Relaxed structures from a DFT study of interstitial H near the interface of amorphous Al2O3 on amorphous InGa3Zn2O8

They can include metastable forms and reference structures, such as a clean host or a free molecule. Learned potentials proposed many of the starting structures, and made any amorphous part.

A periodic cell (Al52Ga30HIn10O158Zn20, charge -1), relaxed in r2SCAN:
271
Lattice="11 0 0 0 11 0 0 0 25.3497" pbc="T T T"
Ga 8.347 3.892 0.222
O 7.844 9.363 0.233
O 0.273 9.896 0.278
In 2.502 3.9 0.421
Zn 7.538 0.327 0.699
Zn 3.594 0.658 0.682
O 5.602 7.183 0.749
Ga 9.57 9.084 0.921
Ga 5.527 5.234 0.983
Ga 3.417 7.336 1.034
O 8.911 5.459 1.149
O 5.764 3.189 1.214
O 3.666 5.462 1.16
In 10.943 6.182 1.22
O 1.488 7.713 1.202
O 8.976 2.813 1.6
O 2.973 2.283 1.665
Zn 10.921 2.864 1.681
O 3.288 10.079 1.733
O 0.34 0.98 1.76
Zn 1.432 9.7 1.898
O 8.967 10.55 2.119
O 6.246 0.351 2.165
O 0.748 4.479 2.31
O 9.838 7.783 2.318
Ga 6.012 2.091 2.631
O 5.977 5.503 2.83
Zn 8.265 6.373 2.771
O 3.908 7.803 2.817
Ga 10.262 0.372 3.16
O 7.239 7.968 3.156
Zn 8.7 3.626 3.289
Ga 2.799 2.007 3.448
Ga 5.594 7.274 3.404
In 7.259 10.001 3.434
Ga 3.833 9.829 3.471
O 0.362 9.826 3.587
O 7.265 2.432 3.938
O 4.622 2.524 3.882
Zn 4.76 4.558 3.944
O 0.957 6.747 3.91
Ga 10.694 8.072 3.94
O 2.852 0.336 4.111
Ga 1.244 4.828 4.054
O 9.96 1.85 4.278
O 8.69 5.204 4.304
Zn 2.801 7.147 4.433
O 5.415 9.746 4.392
O 1.712 2.945 4.546
O 3.075 5.2 4.654
O 8.632 10.662 4.89
O 2.984 8.935 5.102
Zn 1.603 10.34 5.121
Ga 8.253 1.491 5.233
O 5.112 7.201 5.227
Ga 5.428 2.402 5.605
O 9.963 7.972 5.598
O 5.869 4.222 5.657
Zn 10.7 2.876 5.836
O 0.459 4.697 5.776
Ga 4.709 8.9 6.046
O 6.601 1.101 6.114
In 7.79 4.947 6.209
O 8.738 2.828 6.523
In 2.393 3.885 6.512
Zn 4.764 5.823 6.487
Zn 10.71 6.317 6.551
In 8.943 9.46 6.613
O 0.481 10.343 6.617
O 3.983 2.445 6.76
O 6.893 9.056 7.05
O 4.537 10.509 7.063
O 0.973 2.478 7.394
O 1.227 7.137 7.448
O 9.156 5.749 7.471
Ga 6.36 10.813 7.534
Zn 1.523 0.586 7.726
O 3.455 5.181 7.713
O 6.298 5.95 7.688
Ga 0.768 8.833 7.706
O 4.196 8.088 7.874
O 8.474 0.109 8
Ga 4.405 1.972 8.483
In 8.054 2.233 8.516
O 10.022 8.973 8.487
O 6.105 1.29 8.728
Zn 2.8 6.785 8.657
Ga 3.856 9.844 8.731
In 6.181 7.804 8.793
O 1.985 9.631 8.797
O 3.114 0.826 9.036
Ga 5.618 4.86 9.1
Ga 0.41 2.672 9.189
O 7.253 4.025 9.236
O 0.115 0.761 9.315
Zn 8.915 5.112 9.266
O 9.712 3.206 9.509
O 5.621 9.788 9.511
O 4.554 3.398 9.642
Ga 9.537 10.796 9.6
O 1.688 3.806 9.895
O 4.973 6.341 10.021
O 7.832 7.337 9.979
Ga 9.563 7.902 9.956
O 10.184 6.235 10.32
Zn 1.72 10.967 10.34
Zn 6.41 0.256 10.543
O 8.302 0.982 10.482
O 2.078 7.044 10.556
Ga 3.222 3.432 10.902
O 9.861 9.479 10.991
H 1.241 1.3 11.205
In 0.88 5.41 11.181
O 3.041 9.862 11.202
In 9.177 2.551 11.679
Zn 7.895 6.307 11.739
Ga 4.522 6.433 11.826
Ga 2.245 8.362 11.88
O 5.483 0.896 12.046
O 10.977 3.592 11.971
O 3.459 4.913 12.013
O 8.233 4.456 12.141
O 3.142 2.286 12.319
Zn 3.707 0.278 12.428
O 6.167 6.937 12.435
Ga 1.173 1.562 12.799
O 10.303 1.134 12.927
Ga 9.902 9.132 12.857
O 3.558 7.594 12.956
O 8.585 7.823 12.97
O 0.686 8.357 12.998
O 0.646 5.657 13.301
Ga 6.17 1.882 13.383
O 2.024 0.035 13.468
O 8.007 2.152 13.622
O 5.915 3.69 13.617
Zn 3.906 3.834 13.607
Ga 6.831 8.241 13.583
Al 0.032 4.069 13.686
Al 7.793 4.076 13.812
O 6.672 10.021 13.806
O 1.195 2.837 14.116
Al 0.735 7.08 14.279
O 9.735 10.019 14.46
Ga 9.477 0.954 14.624
O 9.538 4.046 14.616
O 7.498 5.595 14.776
Al 3.778 7.509 14.792
O 4.2 5.695 14.958
O 5.528 1.358 15.1
O 5.779 7.606 15.084
O 3.407 9.305 15.105
Al 2.049 10.476 15.113
O 2.126 6.829 15.269
O 10.364 7.28 15.338
Al 6.515 10.855 15.312
O 3.284 3.415 15.499
Al 5.86 5.759 15.57
Al 8.798 6.479 15.701
O 8.099 0.394 15.923
Al 1.468 2.524 15.862
Al 2.613 5.146 15.852
O 2.307 0.956 16.032
O 10.55 1.907 15.981
Al 9.981 8.987 15.96
O 0.728 9.652 16.026
Al 4.809 2.699 16.135
O 8.28 8.194 16.069
O 0.891 4.303 16.155
Al 9.862 3.586 16.408
O 5.845 4.116 16.452
O 5.788 9.815 16.511
Al 6.596 8.191 16.725
Al 4.12 9.381 16.732
O 9.037 5.2 16.936
O 8.143 2.895 16.969
O 4.157 7.679 17.052
O 6.715 6.353 17.167
Al 7.353 4.449 17.353
Al 8.053 1.235 17.485
O 4.395 1.951 17.644
O 2.735 5.333 17.609
O 2.975 10.217 17.658
O 1.634 2.535 17.812
Al 1.223 9.635 17.753
Al 2.769 1.038 17.91
O 10.258 9.119 18.078
O 10.382 3.477 18.228
Al 1.26 4.37 18.188
Al 2.97 7 18.154
O 1.495 7.975 18.232
O 6.621 0.627 18.328
O 6.926 8.54 18.448
O 9.436 0.823 18.509
Al 0.007 1.812 18.534
O 0.968 0.198 18.591
O 0.203 5.756 18.565
Al 9.554 5.071 18.946
Al 7.329 6.839 18.92
Al 10.84 7.449 18.94
O 7.582 4.798 19.083
O 9.076 6.881 19.091
Al 5.223 1.572 19.199
Al 9.539 10.243 19.339
Al 6.468 10.072 19.359
O 3.495 0.953 19.666
O 4.827 9.364 19.678
O 3.537 6.833 19.8
O 1.943 4.266 20.021
O 6.042 2.93 20.123
O 6.042 6.46 20.094
O 8.04 10.059 20.226
O 0.544 1.886 20.26
Al 1.062 0.146 20.478
Al 6.226 4.719 20.515
O 5.809 0.481 20.625
O 2.2 9.753 20.6
O 9.858 4.718 20.675
O 0.276 7.509 20.666
Al 4.988 7.84 20.662
Al 3.874 10.495 20.677
Al 3.003 5.491 20.788
O 10.52 10.308 20.774
Al 1.383 3.057 21.202
O 4.439 4.612 21.378
Al 6.643 1.843 21.475
Al 0.123 5.838 21.521
Al 1.821 8.149 21.529
O 6.327 8.568 21.666
O 1.88 6.245 21.922
O 3.67 8.205 21.911
Al 7.684 9.566 21.895
O 8.325 2.347 21.975
O 7.259 4.885 22.034
Al 8.95 4.222 22.141
O 2.752 2.454 22.235
O 1.084 0.387 22.284
O 0.488 3.977 22.383
O 3.999 10.945 22.488
Al 10.707 10.166 22.592
Al 4.193 3.402 22.652
O 9.175 9.055 22.727
O 5.693 2.476 22.841
O 9.862 6.041 22.765
O 7.185 0.089 22.869
Al 2.555 0.833 23.041
O 0.897 8.816 23.041
Al 8.511 1.351 23.46
Al 6.638 5.762 23.452
O 5.064 6.383 23.46
Al 9.309 7.471 23.55
Al 4.276 7.906 23.507
Al 5.453 10.799 23.534
O 10.014 0.474 23.883
O 9.312 3.779 23.94
Al 0.081 3.966 24.058
O 7.644 7.102 24.057
O 5.434 9.145 24.177
O 4.08 3.488 24.417
O 2.149 0.559 24.702
O 2.949 8.012 24.664
Al 5.741 2.612 24.767
O 6.672 4.569 24.833
Al 1.124 8.384 24.786
O 5.165 0.874 24.903
O 7.572 1.926 24.865
O 0.956 5.168 24.988
O 10.325 7.704 24.991
O 0.548 2.598 25.08
Al 6.634 8.186 25.078
Al 0.435 0.751 25.23

A periodic cell (Al52Ga30HIn10O158Zn20, charge -1), relaxed in r2SCAN:
271
Lattice="11 0 0 0 11 0 0 0 25.3497" pbc="T T T"
Ga 8.357 3.86 0.226
O 7.865 9.343 0.235
O 0.279 9.871 0.282
In 2.5 3.867 0.444
Zn 7.575 0.3 0.712
Zn 3.602 0.642 0.683
O 5.625 7.164 0.788
Ga 9.583 9.049 0.937
Ga 5.532 5.197 0.964
Ga 3.4 7.303 1.022
O 5.778 3.149 1.211
O 3.675 5.438 1.158
O 8.94 5.417 1.157
In 10.967 6.145 1.249
O 1.489 7.69 1.205
O 8.981 2.769 1.599
O 2.99 2.255 1.683
Zn 10.925 2.827 1.701
O 3.297 10.073 1.738
O 0.365 0.946 1.757
Zn 1.446 9.681 1.899
O 8.991 10.512 2.144
O 6.279 0.299 2.172
O 0.792 4.423 2.322
O 9.864 7.75 2.333
Ga 6.034 2.041 2.616
O 6.002 5.453 2.801
Zn 8.298 6.358 2.771
O 3.904 7.786 2.787
O 7.257 7.954 3.111
Ga 10.304 0.328 3.161
Zn 8.7 3.604 3.274
Ga 5.611 7.243 3.276
Ga 2.827 1.958 3.462
Ga 3.846 9.812 3.468
In 7.293 9.969 3.479
O 0.392 9.785 3.602
O 7.288 2.376 3.933
O 4.655 2.473 3.874
Zn 4.789 4.516 3.924
O 0.974 6.677 3.883
Ga 10.725 8.025 3.959
O 2.851 0.292 4.138
Ga 1.288 4.765 4.076
O 10.025 1.812 4.263
O 8.738 5.179 4.279
Zn 2.818 7.091 4.381
O 5.424 9.747 4.405
O 1.76 2.899 4.574
O 3.121 5.154 4.679
O 8.674 10.624 4.94
O 5.143 7.186 5.118
O 2.971 8.878 5.071
Ga 8.329 1.464 5.207
Zn 1.603 10.294 5.158
Ga 5.498 2.379 5.578
O 5.926 4.189 5.615
O 10.032 7.948 5.624
O 0.56 4.652 5.825
Zn 10.741 2.854 5.863
Ga 4.659 8.81 5.994
O 6.683 1.099 6.149
In 7.845 4.929 6.188
Zn 4.889 5.837 6.396
O 8.794 2.805 6.467
In 2.471 3.82 6.542
Zn 10.784 6.294 6.565
O 4.052 2.376 6.739
In 9.159 9.524 6.72
O 0.536 10.249 6.702
O 4.584 10.393 7.025
O 7.125 9.093 7.228
O 0.99 2.403 7.435
O 9.266 5.62 7.437
O 1.386 7.022 7.412
Ga 6.362 10.75 7.439
O 6.424 5.993 7.583
O 3.73 5.057 7.724
Zn 1.513 0.518 7.798
O 4.313 7.98 7.8
Ga 0.86 8.691 7.802
O 8.796 0.194 8.114
In 8.026 2.173 8.434
Ga 4.44 1.869 8.464
O 10.129 8.79 8.474
Zn 2.938 6.683 8.604
O 6.115 1.118 8.721
Ga 3.917 9.706 8.701
In 6.336 7.736 8.825
O 3.169 0.676 8.922
Ga 5.488 4.773 8.897
O 2.078 9.488 8.857
O 7.153 3.949 8.987
Ga 0.38 2.723 9.205
Zn 8.759 5.123 9.202
O 9.637 3.104 9.487
O 4.508 3.267 9.644
O 0.251 0.84 9.682
O 5.562 9.626 9.657
Ga 9.534 0.023 9.844
O 1.637 3.958 9.753
O 5.264 6.213 10.005
O 8.118 7.101 9.967
H 10.144 5.524 10.057
Ga 9.713 8.013 10.091
Zn 1.898 0.04 10.384
Zn 6.286 0.224 10.598
O 8.136 1.079 10.579
O 2.646 6.749 10.559
Ga 3.082 3.358 10.807
O 0.306 7.564 10.822
In 0.736 5.496 11.023
O 9.561 9.639 11.075
O 2.881 9.744 11.332
O 2.406 1.776 11.49
In 9.116 2.646 11.641
Ga 4.274 6.449 11.614
Ga 1.94 8.216 11.747
Zn 7.643 6.332 11.77
O 10.984 3.582 11.928
O 3.56 4.649 12.02
O 5.264 1.011 12.059
O 8.193 4.517 12.152
O 5.938 7.071 12.368
Zn 3.639 0.091 12.509
O 10.284 1.16 12.833
Ga 1.07 1.63 12.805
O 3.303 7.466 12.938
Ga 9.835 9.128 12.891
O 8.454 7.862 12.982
O 0.595 5.737 13.217
O 0.63 8.52 13.212
Ga 6.146 1.875 13.393
O 1.965 0.156 13.515
Ga 6.693 8.312 13.534
O 8.001 2.147 13.618
Al 0.045 4.136 13.624
O 5.973 3.691 13.665
Al 7.804 4.109 13.836
Zn 4.101 4.186 13.753
O 6.535 10.106 13.785
O 1.267 2.939 14.066
Al 0.687 7.109 14.291
O 9.652 10.08 14.462
Ga 9.423 0.99 14.579
O 9.552 4.076 14.576
Al 3.668 7.516 14.697
O 7.472 5.627 14.793
O 4.186 5.747 15.005
O 5.496 1.402 15.118
O 5.744 7.655 15.086
O 3.335 9.3 15.088
Al 1.972 10.489 15.119
O 2.066 6.808 15.303
Al 6.464 10.894 15.331
O 10.313 7.307 15.359
O 3.288 3.462 15.508
Al 5.853 5.839 15.624
Al 8.746 6.534 15.734
Al 1.456 2.542 15.833
O 8.052 0.421 15.924
O 10.544 1.939 15.888
Al 2.558 5.16 15.9
Al 9.934 9.031 15.943
O 2.286 0.975 16.037
O 8.247 8.258 16.095
O 0.66 9.698 16.058
Al 4.794 2.736 16.163
O 0.865 4.306 16.167
Al 9.877 3.616 16.382
O 5.823 4.167 16.48
O 5.73 9.852 16.52
Al 6.562 8.249 16.74
Al 4.069 9.371 16.711
O 8.14 2.909 16.941
O 9.027 5.215 16.927
O 4.163 7.692 17.108
O 6.728 6.404 17.173
Al 7.357 4.454 17.349
Al 8.039 1.254 17.483
O 2.712 5.341 17.644
O 2.937 10.22 17.648
O 4.372 1.973 17.661
O 1.611 2.543 17.818
Al 1.182 9.642 17.776
Al 2.746 1.044 17.91
O 10.251 9.129 18.132
O 10.362 3.479 18.224
Al 1.243 4.369 18.222
Al 2.958 7.014 18.18
O 1.479 7.979 18.24
O 6.61 0.652 18.339
O 9.426 0.836 18.505
O 6.913 8.576 18.463
O 0.955 0.211 18.615
Al 10.997 1.825 18.565
O 0.186 5.757 18.584
Al 7.319 6.872 18.924
Al 9.537 5.075 18.955
Al 10.825 7.457 18.956
O 7.574 4.802 19.078
O 9.062 6.886 19.103
Al 5.205 1.585 19.209
Al 6.455 10.1 19.377
Al 9.525 10.261 19.36
O 3.48 0.953 19.672
O 4.821 9.374 19.704
O 3.523 6.839 19.825
O 1.937 4.265 20.042
O 6.03 2.943 20.129
O 6.034 6.468 20.091
O 8.026 10.075 20.247
O 0.532 1.893 20.285
Al 1.054 0.149 20.495
Al 6.225 4.728 20.515
O 5.8 0.497 20.634
O 2.189 9.749 20.611
O 9.853 4.71 20.68
O 0.27 7.504 20.681
Al 4.981 7.845 20.672
Al 3.857 10.498 20.686
Al 2.997 5.492 20.808
O 10.505 10.324 20.797
Al 1.385 3.054 21.224
O 4.436 4.619 21.397
Al 6.637 1.857 21.476
Al 0.118 5.832 21.529
Al 1.817 8.142 21.541
O 6.323 8.553 21.689
O 1.871 6.241 21.941
O 3.668 8.196 21.928
Al 7.684 9.552 21.909
O 8.32 2.338 21.981
O 7.258 4.883 22.035
Al 8.951 4.219 22.152
O 1.088 0.384 22.299
O 2.757 2.452 22.25
O 0.485 3.975 22.397
O 4.001 10.934 22.495
Al 10.705 10.158 22.606
Al 4.195 3.405 22.669
O 9.176 9.037 22.735
O 9.851 6.027 22.771
O 7.185 0.068 22.883
O 5.695 2.477 22.85
Al 2.562 0.826 23.052
O 0.895 8.809 23.05
Al 8.508 1.331 23.46
Al 6.641 5.75 23.462
O 5.065 6.367 23.502
Al 4.28 7.892 23.518
Al 5.457 10.775 23.54
Al 9.308 7.456 23.563
O 10.014 0.458 23.891
O 9.316 3.762 23.945
Al 0.083 3.95 24.073
O 7.645 7.087 24.072
O 5.436 9.126 24.2
O 4.084 3.473 24.435
O 2.155 0.544 24.709
O 2.945 7.994 24.665
Al 5.747 2.584 24.769
O 6.683 4.549 24.836
Al 1.117 8.362 24.79
O 5.166 0.854 24.902
O 7.578 1.902 24.87
O 0.965 5.147 25.004
O 10.33 7.675 25.001
O 0.551 2.577 25.089
Al 6.642 8.171 25.099
Al 0.442 0.729 25.233

A periodic cell (Al52Ga30HIn10O158Zn20, charge +1), relaxed in HSE06:
271
Lattice="11 0 0 0 11 0 0 0 25.3497" pbc="T T T"
Ga 8.363 3.939 0.209
O 7.856 9.372 0.215
O 0.272 9.911 0.273
In 2.524 3.905 0.389
Zn 7.499 0.304 0.681
Zn 3.582 0.697 0.667
O 5.607 7.198 0.687
Ga 5.537 5.239 0.93
Ga 9.576 9.096 0.914
Ga 3.442 7.339 0.959
O 3.682 5.472 1.104
O 8.941 5.497 1.129
O 5.787 3.189 1.189
In 10.97 6.202 1.216
O 1.514 7.724 1.16
O 8.979 2.869 1.59
Zn 10.926 2.898 1.642
O 0.343 1.012 1.724
O 2.965 2.319 1.667
O 3.278 10.144 1.748
Zn 1.442 9.688 1.875
O 8.976 10.546 2.143
O 6.272 0.361 2.197
O 0.73 4.5 2.332
O 9.872 7.808 2.315
Ga 6.042 2.108 2.611
Zn 8.303 6.428 2.749
O 3.934 7.828 2.727
O 5.99 5.517 2.763
Ga 10.293 0.4 3.108
O 7.245 8.014 3.081
Zn 8.66 3.701 3.252
Ga 5.614 7.295 3.28
Ga 2.816 2.035 3.448
Ga 3.861 9.911 3.45
In 7.292 10.016 3.463
O 0.371 9.852 3.581
O 7.28 2.462 3.932
O 4.645 2.563 3.851
Zn 4.774 4.599 3.897
O 0.943 6.752 3.884
Ga 10.701 8.097 3.949
O 2.877 0.382 4.15
Ga 1.248 4.846 4.061
O 10.006 1.82 4.287
O 8.685 5.255 4.296
Zn 2.803 7.149 4.254
O 5.425 9.777 4.393
O 1.749 2.976 4.569
O 3.096 5.225 4.657
O 2.967 8.921 4.988
O 8.583 10.675 4.986
O 5.151 7.215 5.114
Zn 1.599 10.321 5.084
Ga 8.303 1.53 5.199
Ga 5.451 2.475 5.557
O 5.889 4.272 5.625
O 10.044 8.057 5.635
Zn 10.697 2.937 5.831
O 0.517 4.724 5.808
Ga 4.617 8.837 5.931
O 6.631 1.199 6.116
In 7.805 4.981 6.193
Zn 4.814 5.892 6.414
O 8.756 2.863 6.495
In 2.443 3.908 6.485
Zn 10.747 6.364 6.584
O 4.012 2.429 6.737
In 9.098 9.568 6.72
O 0.705 10.318 6.746
O 4.527 10.431 6.972
O 7.084 9.19 7.268
Ga 6.298 10.833 7.318
O 0.96 2.517 7.437
O 9.182 5.737 7.459
O 1.333 7.08 7.472
Zn 1.633 0.713 7.618
O 3.636 5.091 7.733
O 6.317 6.013 7.658
O 4.246 8.024 7.735
Ga 0.901 8.777 7.816
O 8.883 0.265 8.091
Ga 4.436 1.901 8.442
In 8.034 2.207 8.472
O 10.143 8.855 8.471
Ga 3.883 9.743 8.625
O 6.108 1.126 8.691
Zn 2.864 6.694 8.692
In 6.173 7.819 8.789
O 3.132 0.704 8.873
Ga 5.437 4.826 8.923
O 2.115 9.38 9.031
O 7.108 3.972 9.051
Ga 0.352 2.726 9.199
Zn 8.759 5.123 9.215
O 9.642 3.221 9.55
O 4.48 3.282 9.638
O 5.401 9.652 9.713
O 0.233 0.899 9.756
Ga 9.588 10.951 9.805
O 1.586 3.909 9.897
Ga 9.509 7.907 9.905
O 4.858 6.286 9.963
O 7.786 7.333 9.97
Zn 1.855 10.971 10.277
O 10.035 6.221 10.381
Zn 6.299 0.216 10.55
O 8.195 1.007 10.561
O 2.061 6.853 10.617
Ga 3.102 3.345 10.836
O 9.797 9.472 10.983
In 0.684 5.354 11.2
O 2.478 1.734 11.556
O 2.702 9.877 11.577
In 9.117 2.591 11.68
Zn 7.885 6.32 11.74
Ga 4.499 6.327 11.774
Ga 2.187 8.176 11.875
O 5.36 1.046 12.06
O 10.997 3.476 12.122
O 8.22 4.454 12.148
O 3.6 4.645 12.05
Zn 3.692 0.26 12.435
O 6.117 6.89 12.424
Ga 0.96 1.747 12.662
O 10.286 1.017 12.778
Ga 9.843 9.111 12.838
O 3.533 7.455 12.944
O 8.513 7.844 12.971
O 0.64 8.351 13.014
H 1.635 10.328 13.061
O 0.614 5.659 13.279
Ga 6.221 1.854 13.434
O 1.842 0.074 13.643
O 8.06 2.097 13.622
Ga 6.757 8.235 13.556
O 6.026 3.662 13.693
Zn 4.15 4.126 13.791
Al 7.843 4.107 13.84
O 6.584 10.031 13.792
Al 0.178 4.093 13.943
O 1.406 2.793 14.038
Al 0.705 7.067 14.282
O 9.726 10.022 14.431
Ga 9.464 0.936 14.574
O 9.531 4.032 14.619
O 7.513 5.621 14.8
Al 3.773 7.51 14.798
O 4.23 5.718 15.01
O 5.536 1.356 15.128
O 5.79 7.622 15.103
O 3.416 9.305 15.093
O 2.123 6.824 15.236
O 10.347 7.282 15.344
Al 2.074 10.466 15.333
Al 6.499 10.832 15.33
O 3.34 3.452 15.521
Al 5.898 5.803 15.637
Al 1.519 2.548 15.814
O 0.871 4.335 15.801
Al 2.576 5.156 15.849
Al 8.786 6.492 15.757
O 8.091 0.372 15.916
O 10.571 1.928 15.855
Al 9.97 8.998 15.929
O 2.366 1.019 16.041
O 8.305 8.224 16.108
O 0.678 9.664 16.081
Al 4.833 2.703 16.181
Al 9.806 3.543 16.397
O 5.857 4.139 16.488
O 5.781 9.795 16.534
Al 6.642 8.218 16.765
Al 4.127 9.332 16.762
O 9.034 5.176 16.946
O 8.138 2.864 16.973
O 4.1 7.627 17.021
O 6.751 6.381 17.184
Al 7.368 4.424 17.381
Al 8.037 1.198 17.49
O 2.9 10.21 17.537
O 2.635 5.31 17.595
O 4.399 1.954 17.673
O 1.627 2.604 17.758
Al 1.163 9.619 17.82
Al 2.766 1.053 17.915
O 10.408 3.484 18.183
Al 2.929 6.971 18.153
O 10.285 9.127 18.16
O 6.621 0.602 18.349
O 1.48 7.958 18.252
Al 1.283 4.354 18.365
O 9.466 0.835 18.467
Al 0.018 1.826 18.532
O 6.93 8.53 18.493
O 0.998 0.244 18.576
O 0.207 5.739 18.601
Al 9.552 5.067 18.96
Al 7.336 6.83 18.954
Al 10.83 7.443 18.978
O 7.59 4.784 19.096
O 9.08 6.865 19.087
Al 5.23 1.54 19.215
Al 6.456 10.035 19.444
Al 9.556 10.283 19.354
O 4.76 9.362 19.579
O 3.477 0.924 19.65
O 3.553 6.79 19.769
O 6.052 2.897 20.138
O 1.983 4.261 20.074
O 6.043 6.438 20.104
O 0.574 1.926 20.239
O 8.069 10.138 20.224
Al 1.084 0.18 20.476
Al 6.225 4.691 20.532
O 5.778 0.449 20.631
Al 4.978 7.843 20.587
O 2.174 9.752 20.573
O 9.874 4.704 20.68
O 0.265 7.501 20.692
Al 3.86 10.463 20.669
Al 3.038 5.505 20.835
O 10.538 10.359 20.775
Al 1.404 3.047 21.248
O 4.458 4.595 21.392
Al 6.663 1.798 21.484
Al 0.137 5.829 21.546
Al 1.806 8.165 21.528
O 6.336 8.681 21.474
O 1.897 6.272 21.927
O 3.682 8.233 21.851
Al 7.709 9.607 21.876
O 8.337 2.356 21.963
O 7.267 4.88 22.03
Al 8.946 4.212 22.135
O 2.776 2.453 22.248
O 1.098 0.428 22.267
O 0.521 4.008 22.391
O 3.991 10.937 22.475
Al 10.716 10.201 22.586
Al 4.225 3.379 22.654
O 9.185 9.073 22.705
O 7.196 0.128 22.83
O 5.706 2.436 22.843
O 9.872 6.035 22.777
Al 2.568 0.832 23.039
O 0.902 8.852 23.029
Al 6.648 5.782 23.429
O 5.087 6.428 23.388
Al 8.537 1.393 23.462
Al 9.33 7.488 23.532
Al 4.286 7.939 23.455
Al 5.462 10.832 23.498
O 10.03 0.494 23.865
O 9.321 3.757 23.927
O 7.653 7.134 24.001
Al 0.085 3.985 24.057
O 5.481 9.158 24.087
O 4.113 3.484 24.411
O 2.966 8.05 24.618
O 2.15 0.563 24.69
Al 5.764 2.589 24.764
O 6.693 4.604 24.817
Al 1.127 8.411 24.768
O 5.179 0.857 24.904
O 7.579 1.918 24.862
O 0.967 5.165 25.003
O 10.338 7.724 24.976
Al 6.649 8.204 25.033
O 0.568 2.611 25.057
Al 0.441 0.768 25.212
